Relaxed structures from a DFT study of interstitial O in amorphous In-Zn oxide (In:Zn = 2:1)

They can include metastable forms and reference structures, such as a clean host or a free molecule. Learned potentials proposed many of the starting structures, and made any amorphous part.

A periodic cell (In48O97Zn24), relaxed in r2SCAN:
169
Lattice="13.0295 0 0 0 13.0295 0 0 0 13.0295" pbc="T T T"
In 7.211 11.447 0.046
O 0.406 11.789 0.118
O 0.163 2.303 0.232
In 8.893 6.389 0.215
O 9.445 2.664 0.318
O 10.931 5.47 0.367
O 0.403 6.755 0.671
In 7.711 1.574 0.797
In 2.142 2.288 0.776
Zn 1.778 5.336 0.787
O 10.105 8.169 0.885
O 3.278 6.644 0.958
In 12.306 10.324 1.033
O 4.225 1.977 1.057
Zn 2.081 11.919 1.082
In 12.412 0.555 1.221
In 6.217 8.672 1.23
O 5.083 10.423 1.152
Zn 4.757 0.06 1.306
In 1.778 8.291 1.448
In 6.91 4.451 1.527
In 10.687 3.744 1.611
O 7.775 10.105 1.649
O 6.737 12.813 1.605
In 11.678 6.876 1.833
O 1.508 0.598 1.937
O 7.406 7.122 1.913
O 2.241 3.997 2.048
O 8.868 5.003 2.116
O 11.53 11.861 2.117
O 12.773 8.807 2.336
O 2.205 10.31 2.289
O 11.509 2.023 2.465
O 6.765 2.502 2.487
Zn 9.324 9.08 2.514
Zn 4.757 2.805 2.714
O 5.34 4.779 2.868
In 3.942 6.398 2.893
O 11.642 5.036 3.013
O 4.162 12.521 3.034
O 7.962 7.731 3.136
O 5.052 8.197 3.083
In 4.298 10.415 3.073
O 8.956 0.376 3.315
In 7.568 11.682 3.332
O 2.125 7.377 3.399
O 10.533 7.648 3.506
Zn 2.603 0.492 3.583
Zn 10.457 11.936 3.65
Zn 2.325 3.835 3.942
O 3.406 2.252 4.015
In 9.159 6.013 3.983
O 9.284 10.444 4.003
Zn 1.573 10.784 4.11
In 10.517 1.697 4.217
In 7.411 1.735 4.329
O 6.15 10.416 4.289
In 12.179 8.582 4.425
O 8.962 3.08 4.56
In 6.43 8.296 4.727
O 3.62 5.435 4.769
O 1.449 12.576 4.829
In 12.181 4.689 4.994
O 3.475 10.573 4.987
In 5.635 4.88 5.1
O 7.215 6.213 5.082
O 11.306 12.974 5.053
O 6.956 12.903 5.157
In 1.784 6.48 5.26
O 12.749 6.747 5.312
O 0.735 9.563 5.331
O 5.933 2.866 5.4
O 1.263 4.368 5.468
Zn 5.272 11.763 5.581
Zn 0.005 0.531 5.679
Zn 4.261 1.883 5.689
O 11.527 2.864 5.684
O 10.259 5.534 5.699
Zn 9.311 9.745 5.886
O 11.114 9.089 6.188
O 4.133 0.109 6.331
O 7.797 8.548 6.313
In 3.095 9.188 6.39
In 9.598 3.577 6.53
Zn 2.431 12.328 6.544
O 5.017 8.322 6.651
O 1.146 1.623 6.793
Zn 10.691 12.611 6.957
O 9.388 1.071 7.11
In 11.306 7.001 7.078
O 2.377 7.357 7.066
O 7.775 4.277 7.16
O 5.499 5.466 7.214
O 9.216 11.255 7.17
In 7.634 12.818 7.233
In 7.608 6.347 7.32
In 12.922 10.128 7.294
In 1.99 3.502 7.368
Zn 6.474 9.467 7.425
O 12.577 12.234 7.378
O 3.952 2.729 7.499
O 2.045 10.594 7.457
O 5.956 11.341 7.47
In 6.03 3.381 7.795
O 12.704 5.425 7.786
O 6.427 1.319 8.012
O 9.489 6.846 8.066
Zn 4.408 0.787 8.207
In 4.16 6.691 8.152
O 12.702 8.209 8.168
O 10.185 3.708 8.479
Zn 1.043 6.631 8.549
In 0.634 0.735 8.631
O 2.668 5.213 8.677
Zn 9.996 1.764 8.805
O 2.609 12.98 8.777
In 12.14 3.838 8.973
O 7.124 9.584 9.25
In 9.117 10.685 9.217
O 11.9 1.646 9.307
O 1.147 3.059 9.311
Zn 2.164 10.946 9.338
O 7.78 12.374 9.47
O 7.041 6.515 9.6
O 0.323 10.454 9.714
In 5.803 11.39 9.672
O 6.227 3.276 9.892
O 4.244 7.805 9.896
O 10.662 11.969 9.946
O 10.109 9.044 9.972
O 5.049 0.35 10.132
In 9.289 6.865 10.096
In 6.964 1.33 10.186
In 12.365 8.601 10.241
O 3.733 10.912 10.35
O 0.992 7.198 10.444
O 9.051 1.872 10.476
In 2.618 4.122 10.537
In 6.343 8.272 10.688
O 0.875 0.29 10.77
O 11.259 6.919 10.898
In 3.08 0.212 10.955
Zn 2.637 7.969 10.991
O 11.678 3.845 11.073
In 6.734 4.834 11.104
In 12.451 11.742 11.168
In 12.612 1.94 11.342
O 8.831 5.155 11.402
In 9.54 13.025 11.376
Zn 9.729 3.435 11.508
O 4.438 4.789 11.528
O 3.051 2.267 11.642
O 6.112 10.519 11.587
O 8.259 7.904 11.789
In 12.549 5.684 11.907
O 7.519 0.372 12.109
O 1.346 4.686 12.051
In 9.826 9.279 12.107
O 11.885 9.775 12.093
O 11.401 0.398 12.261
In 4.08 10.256 12.337
O 9.129 11.176 12.32
Zn 4.766 2.908 12.377
O 5.225 8.173 12.473
O 2.367 9.065 12.564
Zn 4.637 6.332 12.65
O 6.622 3.152 12.788
O 3.537 12.348 12.856
O 6.642 5.858 13.019

A periodic cell (In48O97Zn24), relaxed in HSE06:
169
Lattice="13.0295 0 0 0 13.0295 0 0 0 13.0295" pbc="T T T"
In 7.241 11.462 0.047
O 0.392 11.785 0.111
O 0.175 2.286 0.206
In 8.871 6.401 0.209
O 9.41 2.701 0.348
O 10.901 5.48 0.369
O 0.389 6.761 0.676
In 7.697 1.582 0.796
In 2.131 2.286 0.786
Zn 1.772 5.344 0.789
O 10.081 8.171 0.876
O 3.291 6.63 0.971
In 12.306 10.331 1.032
O 4.207 1.974 1.059
Zn 2.071 11.912 1.067
In 12.402 0.564 1.207
In 6.194 8.702 1.248
O 5.027 10.406 1.175
Zn 4.747 0.05 1.294
In 1.776 8.282 1.445
In 6.92 4.444 1.536
In 10.659 3.767 1.629
O 6.732 12.813 1.593
O 7.746 10.125 1.656
In 11.662 6.885 1.819
O 1.492 0.596 1.917
O 7.394 7.164 1.925
O 2.214 3.986 2.043
O 8.853 5.03 2.148
O 11.539 11.869 2.106
O 12.753 8.812 2.33
O 2.187 10.299 2.282
O 11.475 2.026 2.438
O 6.77 2.497 2.495
Zn 9.301 9.085 2.506
Zn 4.759 2.805 2.71
O 5.349 4.785 2.864
In 3.956 6.411 2.898
O 11.685 5.04 2.978
O 4.133 12.514 3.015
O 7.929 7.742 3.132
O 5.05 8.204 3.114
In 4.271 10.427 3.093
O 8.947 0.365 3.316
In 7.563 11.686 3.331
O 2.13 7.368 3.393
O 10.52 7.637 3.483
Zn 2.589 0.506 3.557
Zn 10.451 11.954 3.632
Zn 2.33 3.836 3.942
O 3.408 2.252 4.02
In 9.126 6.058 3.993
O 9.278 10.456 3.992
Zn 1.53 10.758 4.085
In 10.526 1.699 4.207
In 7.414 1.728 4.331
O 6.131 10.435 4.289
In 12.149 8.558 4.423
O 8.964 3.04 4.578
In 6.418 8.311 4.744
O 3.632 5.441 4.757
O 1.438 12.57 4.792
In 12.18 4.711 4.961
O 3.434 10.547 4.999
O 11.305 12.99 5.048
In 5.635 4.876 5.104
O 7.199 6.22 5.096
In 1.79 6.475 5.248
O 6.981 12.91 5.174
O 12.76 6.742 5.309
O 0.65 9.6 5.314
O 5.935 2.869 5.389
O 1.269 4.378 5.476
O 11.523 2.9 5.64
Zn 5.324 11.775 5.607
Zn 0.019 0.508 5.69
Zn 4.27 1.874 5.693
O 10.254 5.548 5.67
Zn 9.303 9.748 5.88
O 11.079 9.037 6.175
O 4.134 0.092 6.335
O 7.786 8.555 6.306
In 3.143 9.18 6.433
Zn 2.477 12.222 6.426
In 9.612 3.6 6.51
O 5.034 8.323 6.672
O 1.125 1.633 6.816
Zn 10.688 12.6 6.943
O 2.398 7.352 7.041
O 9.39 1.045 7.135
In 11.296 7.006 7.086
O 7.779 4.261 7.151
O 5.504 5.45 7.22
O 9.218 11.24 7.19
In 7.605 6.318 7.337
In 12.929 10.126 7.279
In 7.649 12.816 7.259
In 2.001 3.489 7.373
O 12.581 12.217 7.377
O 3.961 2.724 7.494
Zn 6.498 9.465 7.454
O 2.054 10.579 7.452
O 5.981 11.342 7.491
In 6.043 3.363 7.799
O 12.674 5.459 7.821
O 6.424 1.307 8.024
O 9.481 6.825 8.07
Zn 4.401 0.769 8.214
In 4.161 6.659 8.159
O 12.681 8.243 8.159
O 10.218 3.698 8.441
Zn 1.039 6.65 8.535
In 0.646 0.719 8.63
O 2.674 5.204 8.67
Zn 10.013 1.774 8.807
O 2.622 12.989 8.844
In 12.152 3.842 8.976
In 9.126 10.684 9.228
O 11.926 1.65 9.301
O 1.151 3.089 9.306
O 7.122 9.586 9.286
Zn 2.183 10.973 9.338
O 7.783 12.362 9.485
O 7.055 6.5 9.602
O 0.343 10.465 9.739
In 5.81 11.379 9.7
O 6.266 3.269 9.891
O 4.279 7.756 9.895
O 10.115 9.046 9.973
O 10.665 11.957 9.969
In 9.311 6.859 10.098
O 5.056 0.336 10.155
In 6.97 1.317 10.188
In 12.384 8.613 10.238
O 3.777 10.808 10.314
O 1.024 7.261 10.398
O 9.057 1.86 10.477
In 2.602 4.148 10.543
In 6.354 8.245 10.685
O 0.863 0.294 10.769
O 11.287 6.921 10.88
In 3.074 0.263 10.966
Zn 2.662 8.005 10.974
O 11.677 3.835 11.069
In 6.748 4.825 11.102
In 12.456 11.739 11.172
In 12.602 1.929 11.333
O 8.836 5.158 11.394
In 9.547 13.018 11.378
Zn 9.721 3.428 11.523
O 4.439 4.792 11.523
O 3.032 2.295 11.648
O 6.119 10.546 11.627
O 8.283 7.894 11.766
In 12.514 5.671 11.923
O 1.331 4.74 12.033
O 7.548 0.381 12.117
In 9.834 9.277 12.097
O 11.882 9.773 12.102
O 11.395 0.405 12.261
In 4.093 10.266 12.331
O 9.144 11.17 12.329
Zn 4.747 2.937 12.394
O 5.269 8.166 12.475
O 2.409 9.053 12.584
Zn 4.661 6.33 12.664
O 6.606 3.151 12.811
O 3.52 12.344 12.824
O 6.673 5.834 13.018

A periodic cell (In48O97Zn24, charge -1, net moment 1 μB), relaxed in r2SCAN:
169
Lattice="13.0295 0 0 0 13.0295 0 0 0 13.0295" pbc="T T T"
In 8.971 6.281 0.132
O 0.195 2.245 0.201
O 0.375 11.803 0.212
O 10.961 5.326 0.282
O 9.407 2.697 0.383
O 0.446 6.595 0.54
O 6.787 6.269 0.553
In 2.174 2.2 0.735
Zn 1.824 5.227 0.717
O 10.122 7.929 0.823
O 3.292 6.57 0.904
O 4.269 1.927 1.002
O 8.134 9.772 1.025
In 7.971 1.356 1.113
O 5.349 10.23 1.135
Zn 2.101 11.877 1.112
In 12.379 0.543 1.199
In 12.315 10.361 1.228
Zn 4.832 0.046 1.312
In 1.784 8.198 1.342
In 6.491 8.351 1.27
In 10.726 3.727 1.639
In 6.967 4.418 1.558
O 6.79 12.603 1.64
In 11.718 6.788 1.744
O 11.044 11.943 1.796
O 1.506 0.566 1.961
O 2.364 3.92 1.996
O 8.901 5.088 2.134
O 12.831 8.574 2.118
O 2.284 10.225 2.236
O 6.687 2.467 2.425
O 11.507 1.982 2.487
Zn 9.294 9.022 2.506
Zn 4.658 2.871 2.641
O 5.353 4.769 2.885
O 11.838 4.998 2.901
In 3.928 6.372 2.857
O 7.792 7.854 3.011
O 5.052 8.143 3.042
In 4.362 10.347 2.966
O 4.183 12.472 3
O 8.784 0.652 3.11
O 2.084 7.283 3.304
O 10.551 7.717 3.443
O 12.605 10.735 3.526
In 7.682 11.819 3.454
Zn 2.627 0.426 3.594
Zn 10.91 11.674 3.705
Zn 2.278 3.825 3.91
In 9.028 6.268 3.915
O 3.371 2.231 3.982
O 9.303 10.537 3.953
Zn 1.503 10.73 4.088
In 10.431 1.669 4.212
O 6.2 10.472 4.225
In 12.265 8.684 4.279
In 7.3 1.843 4.353
O 8.903 3.089 4.566
In 6.49 8.341 4.642
O 3.568 5.432 4.746
In 12.141 4.731 4.926
O 3.485 10.56 4.888
O 1.504 12.535 4.892
In 5.576 4.943 5.095
O 7.18 6.248 5.09
O 11.236 12.99 5.064
In 1.737 6.525 5.217
O 12.701 6.786 5.24
O 6.989 12.962 5.172
O 5.851 2.924 5.427
O 1.222 4.385 5.415
O 0.983 9.312 5.387
Zn 5.254 11.768 5.5
O 11.454 2.924 5.615
O 10.202 5.621 5.58
Zn 13.021 0.456 5.656
Zn 4.178 1.908 5.679
Zn 9.351 9.787 5.894
O 11.192 9.16 6.092
O 4.141 0.107 6.281
O 7.828 8.584 6.268
In 3.075 9.171 6.319
In 9.585 3.696 6.47
O 5.013 8.336 6.603
Zn 2.454 12.306 6.62
O 1.059 1.642 6.763
In 11.302 7.042 6.983
O 9.396 1.02 7.116
O 2.367 7.326 7.054
Zn 10.691 12.557 7.058
O 7.758 4.296 7.185
O 5.471 5.463 7.203
In 12.955 10.061 7.244
In 1.921 3.523 7.325
In 7.588 6.372 7.298
O 9.207 11.215 7.255
O 12.6 12.171 7.34
In 7.642 12.805 7.26
Zn 6.485 9.474 7.37
O 5.931 11.342 7.419
O 3.888 2.726 7.481
O 2.067 10.548 7.49
In 5.998 3.37 7.749
O 12.713 5.408 7.719
O 6.393 1.317 7.974
O 9.492 6.861 8.011
In 4.139 6.706 8.12
Zn 4.396 0.804 8.185
O 12.654 8.198 8.172
O 10.184 3.733 8.421
Zn 1.011 6.639 8.526
In 0.625 0.72 8.611
O 2.67 5.194 8.662
O 2.6 12.971 8.709
Zn 9.976 1.808 8.763
In 12.132 3.843 8.941
O 7.127 9.59 9.198
O 11.893 1.645 9.265
O 1.138 3.034 9.288
In 9.1 10.696 9.386
Zn 2.116 10.876 9.375
O 7.01 6.508 9.542
O 7.723 12.424 9.459
In 5.755 11.383 9.606
O 4.241 7.861 9.832
O 0.297 10.403 9.797
O 6.136 3.228 9.854
O 10.71 12.048 9.877
O 10.142 9.021 10.049
O 5.038 0.338 10.115
In 9.324 6.905 10.051
In 6.94 1.319 10.195
In 12.297 8.58 10.283
O 9.014 1.912 10.443
O 0.986 7.197 10.418
O 3.663 10.969 10.408
In 2.678 4.064 10.471
In 6.359 8.291 10.645
O 0.885 0.237 10.765
O 11.305 6.771 10.767
Zn 2.635 7.979 10.915
In 3.098 0.125 10.964
O 11.656 3.783 11.039
In 6.697 4.834 10.971
In 12.407 11.699 11.225
In 9.53 0.044 11.321
In 12.638 1.918 11.298
O 8.76 5.124 11.354
Zn 9.709 3.422 11.549
O 4.504 4.869 11.471
O 6.052 10.518 11.488
O 3.135 2.232 11.6
O 8.266 7.831 11.7
O 8.889 11.1 11.724
In 12.597 5.599 11.844
O 1.389 4.559 11.978
O 11.375 0.415 12.236
O 11.773 9.823 12.235
O 7.576 0.436 12.251
In 9.697 9.296 12.284
Zn 4.824 2.919 12.369
O 5.294 8.152 12.438
In 4.153 10.175 12.395
O 2.411 9.028 12.517
Zn 4.662 6.377 12.611
O 6.608 3.48 12.722
O 3.59 12.28 12.911
In 7.194 11.358 12.995

A periodic cell (In48O97Zn24, charge -1, net moment 1 μB), relaxed in HSE06:
169
Lattice="13.0295 0 0 0 13.0295 0 0 0 13.0295" pbc="T T T"
In 8.961 6.297 0.128
O 0.22 2.263 0.164
O 0.355 11.798 0.25
O 10.941 5.331 0.282
O 9.381 2.717 0.411
O 0.43 6.596 0.533
O 6.83 6.305 0.605
In 2.194 2.218 0.701
Zn 1.811 5.231 0.71
O 10.123 7.935 0.812
O 3.301 6.552 0.925
O 4.282 1.938 0.984
O 8.112 9.757 1.03
In 7.992 1.338 1.145
Zn 2.115 11.875 1.102
In 12.439 0.58 1.189
O 5.299 10.191 1.175
In 12.329 10.31 1.198
Zn 4.827 0.043 1.281
In 6.47 8.36 1.296
In 1.805 8.176 1.353
In 10.704 3.743 1.646
In 6.982 4.427 1.561
O 6.781 12.588 1.644
In 11.711 6.786 1.731
O 1.512 0.595 1.911
O 11.084 11.945 1.857
O 2.342 3.909 1.978
O 12.859 8.546 2.13
O 8.904 5.085 2.162
O 2.267 10.215 2.238
O 6.718 2.465 2.431
O 11.487 1.976 2.45
Zn 9.269 9.014 2.509
Zn 4.685 2.861 2.632
O 5.371 4.762 2.885
O 11.847 4.997 2.881
In 3.953 6.364 2.866
O 4.118 12.453 2.931
O 7.781 7.857 3.043
In 4.334 10.356 3.011
O 8.793 0.616 3.105
O 5.048 8.13 3.085
O 2.115 7.272 3.317
O 10.548 7.702 3.417
O 12.422 10.721 3.385
In 7.631 11.814 3.467
Zn 2.615 0.458 3.554
Zn 10.793 11.666 3.806
Zn 2.294 3.81 3.898
In 9.012 6.281 3.916
O 3.398 2.229 3.979
O 9.23 10.526 3.971
Zn 1.397 10.767 3.972
In 10.45 1.672 4.194
O 6.194 10.46 4.222
In 12.243 8.653 4.266
In 7.309 1.827 4.359
O 8.914 3.038 4.588
O 3.583 5.403 4.733
In 6.486 8.344 4.66
O 1.447 12.548 4.796
In 12.138 4.745 4.9
O 3.546 10.601 4.973
In 5.586 4.932 5.104
O 7.177 6.242 5.101
O 11.231 13.016 5.084
In 1.743 6.476 5.197
O 12.714 6.778 5.236
O 7.002 12.963 5.186
O 0.92 9.393 5.324
O 5.869 2.92 5.421
O 1.222 4.37 5.41
O 11.455 2.948 5.572
O 10.202 5.627 5.56
Zn 5.281 11.733 5.577
Zn 0 0.461 5.684
Zn 4.199 1.894 5.683
Zn 9.315 9.763 5.931
O 11.165 9.139 6.055
O 4.129 0.105 6.305
O 7.786 8.569 6.303
In 3.034 9.156 6.279
Zn 2.513 12.151 6.391
In 9.598 3.711 6.456
O 4.972 8.332 6.635
O 1.05 1.653 6.794
In 11.302 7.04 6.984
O 2.356 7.32 7.003
Zn 10.688 12.552 7.084
O 9.389 0.991 7.161
O 7.769 4.285 7.18
O 5.478 5.454 7.207
In 12.948 10.069 7.176
In 1.946 3.508 7.324
In 7.592 6.35 7.308
O 9.209 11.198 7.286
O 12.6 12.159 7.345
In 7.647 12.798 7.286
Zn 6.443 9.452 7.418
O 3.905 2.729 7.477
O 2.049 10.55 7.46
O 5.96 11.345 7.463
In 6.013 3.356 7.749
O 12.677 5.443 7.748
O 6.391 1.306 7.983
O 9.496 6.849 8.012
In 4.133 6.712 8.092
O 12.635 8.248 8.139
Zn 4.375 0.784 8.192
O 10.222 3.714 8.385
Zn 1.01 6.654 8.503
In 0.659 0.71 8.62
O 2.676 5.2 8.633
Zn 9.996 1.812 8.778
O 2.616 12.988 8.823
In 12.15 3.84 8.938
O 7.114 9.595 9.238
O 11.925 1.641 9.264
O 1.146 3.069 9.271
Zn 2.135 10.927 9.342
In 9.103 10.703 9.408
O 7.031 6.5 9.541
O 7.731 12.417 9.486
In 5.759 11.382 9.651
O 6.184 3.226 9.846
O 4.263 7.826 9.82
O 0.337 10.412 9.869
O 10.711 12.049 9.914
In 9.349 6.906 10.048
O 10.154 9.033 10.046
O 5.064 0.337 10.148
In 6.954 1.311 10.183
In 12.316 8.6 10.248
O 1.005 7.261 10.362
O 3.694 10.92 10.396
O 9.021 1.899 10.456
In 2.666 4.096 10.457
In 6.364 8.267 10.641
O 0.863 0.246 10.791
O 11.327 6.8 10.77
Zn 2.644 8.026 10.889
In 3.106 0.143 10.968
O 11.653 3.781 11.029
In 6.708 4.838 10.951
In 12.416 11.705 11.239
In 9.534 0.041 11.339
In 12.609 1.905 11.294
O 4.506 4.887 11.437
O 8.762 5.136 11.355
O 6.063 10.542 11.535
O 3.127 2.262 11.594
Zn 9.692 3.424 11.566
O 8.287 7.824 11.675
O 8.912 11.098 11.758
O 1.386 4.624 11.943
In 12.57 5.596 11.85
O 7.619 0.435 12.291
O 11.367 0.413 12.28
In 9.7 9.281 12.264
O 11.753 9.841 12.252
Zn 4.822 2.957 12.357
O 5.321 8.142 12.428
In 4.17 10.172 12.402
O 2.451 9.007 12.544
Zn 4.64 6.386 12.599
O 6.593 3.552 12.723
O 3.58 12.277 12.88
In 7.22 11.357 13.009

A periodic cell (In48O97Zn24, charge -2), relaxed in r2SCAN:
169
Lattice="13.0295 0 0 0 13.0295 0 0 0 13.0295" pbc="T T T"
In 8.961 6.278 0.134
O 0.182 2.254 0.197
O 0.349 11.79 0.234
O 10.957 5.328 0.272
O 9.412 2.699 0.38
O 0.447 6.583 0.523
O 6.778 6.27 0.561
In 2.161 2.2 0.738
Zn 1.828 5.231 0.715
O 10.106 7.923 0.823
O 3.293 6.577 0.899
O 4.262 1.928 1.005
O 8.128 9.766 1.024
In 7.993 1.349 1.127
Zn 2.077 11.868 1.107
In 12.328 0.551 1.177
O 5.33 10.234 1.166
Zn 4.828 0.042 1.308
In 1.769 8.216 1.332
In 6.475 8.364 1.29
In 12.218 10.404 1.282
In 10.729 3.736 1.635
In 6.96 4.415 1.56
O 6.792 12.609 1.638
In 11.719 6.798 1.729
O 10.942 12.028 1.706
O 1.495 0.568 1.949
O 2.359 3.923 1.997
O 8.896 5.082 2.132
O 12.827 8.572 2.073
O 2.299 10.228 2.251
O 6.688 2.465 2.427
O 11.51 2.009 2.497
Zn 9.287 9.025 2.514
Zn 4.655 2.864 2.646
O 5.344 4.767 2.886
O 11.835 5.012 2.897
In 3.918 6.375 2.854
O 7.786 7.845 3.008
In 4.35 10.372 3.017
O 4.193 12.494 3.006
O 8.777 0.665 3.123
O 5.039 8.14 3.067
O 2.062 7.263 3.286
O 10.544 7.711 3.437
O 12.481 10.659 3.508
In 7.681 11.821 3.453
Zn 2.62 0.432 3.572
Zn 10.869 11.722 3.64
Zn 2.274 3.839 3.912
In 9.028 6.266 3.912
O 3.362 2.241 3.986
O 9.288 10.535 3.95
Zn 1.385 10.742 4.013
In 10.434 1.682 4.22
O 6.237 10.456 4.201
In 12.26 8.688 4.27
In 7.295 1.841 4.361
O 8.895 3.093 4.578
In 6.497 8.345 4.645
O 3.564 5.446 4.749
O 1.493 12.524 4.848
In 12.138 4.742 4.921
O 3.602 10.611 4.996
In 5.568 4.946 5.096
O 7.18 6.243 5.091
O 11.247 13.002 5.051
In 1.725 6.547 5.216
O 12.69 6.79 5.241
O 7.001 12.959 5.181
O 5.842 2.925 5.429
O 1.219 4.399 5.417
O 1.019 9.288 5.38
Zn 5.283 11.753 5.54
O 11.45 2.943 5.621
O 10.195 5.626 5.582
Zn 0.011 0.447 5.652
Zn 4.158 1.91 5.685
Zn 9.357 9.791 5.878
O 11.188 9.14 6.104
O 4.154 0.125 6.309
O 7.833 8.579 6.277
In 3.068 9.156 6.297
In 9.583 3.706 6.478
Zn 2.533 12.18 6.478
O 5.017 8.312 6.631
O 1.044 1.662 6.767
In 11.302 7.051 6.987
Zn 10.701 12.546 7.023
O 9.407 1.014 7.112
O 2.37 7.314 7.063
O 7.758 4.295 7.2
O 5.47 5.454 7.204
In 12.979 10.043 7.208
O 9.215 11.211 7.25
In 1.919 3.526 7.331
In 7.585 6.372 7.298
O 12.609 12.153 7.325
In 7.653 12.805 7.266
Zn 6.482 9.461 7.383
O 5.957 11.338 7.439
O 3.885 2.733 7.492
O 2.078 10.544 7.493
In 5.994 3.364 7.749
O 12.715 5.413 7.723
O 6.399 1.315 7.981
O 9.493 6.844 8.015
In 4.146 6.709 8.12
Zn 4.387 0.795 8.194
O 12.663 8.202 8.181
O 10.188 3.722 8.427
Zn 1.015 6.642 8.53
In 0.65 0.683 8.592
O 2.677 5.196 8.667
Zn 10 1.789 8.76
O 2.624 12.971 8.766
In 12.142 3.829 8.922
O 11.92 1.636 9.236
O 7.133 9.585 9.21
O 1.146 3.038 9.303
In 9.113 10.694 9.382
Zn 2.135 10.897 9.371
O 7.009 6.506 9.543
O 7.738 12.422 9.463
In 5.766 11.382 9.623
O 4.252 7.847 9.845
O 0.326 10.403 9.831
O 6.138 3.227 9.856
O 10.721 12.036 9.879
O 10.144 9.013 10.043
O 5.06 0.337 10.138
In 9.332 6.901 10.053
In 6.953 1.32 10.195
In 12.306 8.591 10.292
O 9.025 1.906 10.435
O 0.994 7.196 10.422
O 3.687 10.948 10.41
In 2.688 4.066 10.472
In 6.362 8.29 10.653
O 0.89 0.233 10.773
O 11.313 6.775 10.765
Zn 2.64 7.986 10.916
In 3.105 0.127 10.966
O 11.663 3.782 11.024
In 6.698 4.833 10.968
In 12.418 11.696 11.246
In 9.543 0.037 11.322
In 12.672 1.928 11.274
O 8.761 5.118 11.353
Zn 9.72 3.416 11.542
O 4.51 4.874 11.474
O 6.063 10.52 11.508
O 3.139 2.236 11.604
O 8.268 7.824 11.696
O 8.889 11.093 11.715
In 12.604 5.595 11.834
O 1.395 4.55 11.978
O 11.391 0.448 12.191
O 11.762 9.821 12.245
O 7.599 0.439 12.258
In 9.697 9.293 12.282
Zn 4.824 2.917 12.375
O 5.3 8.159 12.449
In 4.16 10.18 12.411
O 2.418 9.034 12.515
Zn 4.674 6.379 12.619
O 6.607 3.483 12.721
O 3.58 12.281 12.913
In 7.211 11.364 13.002
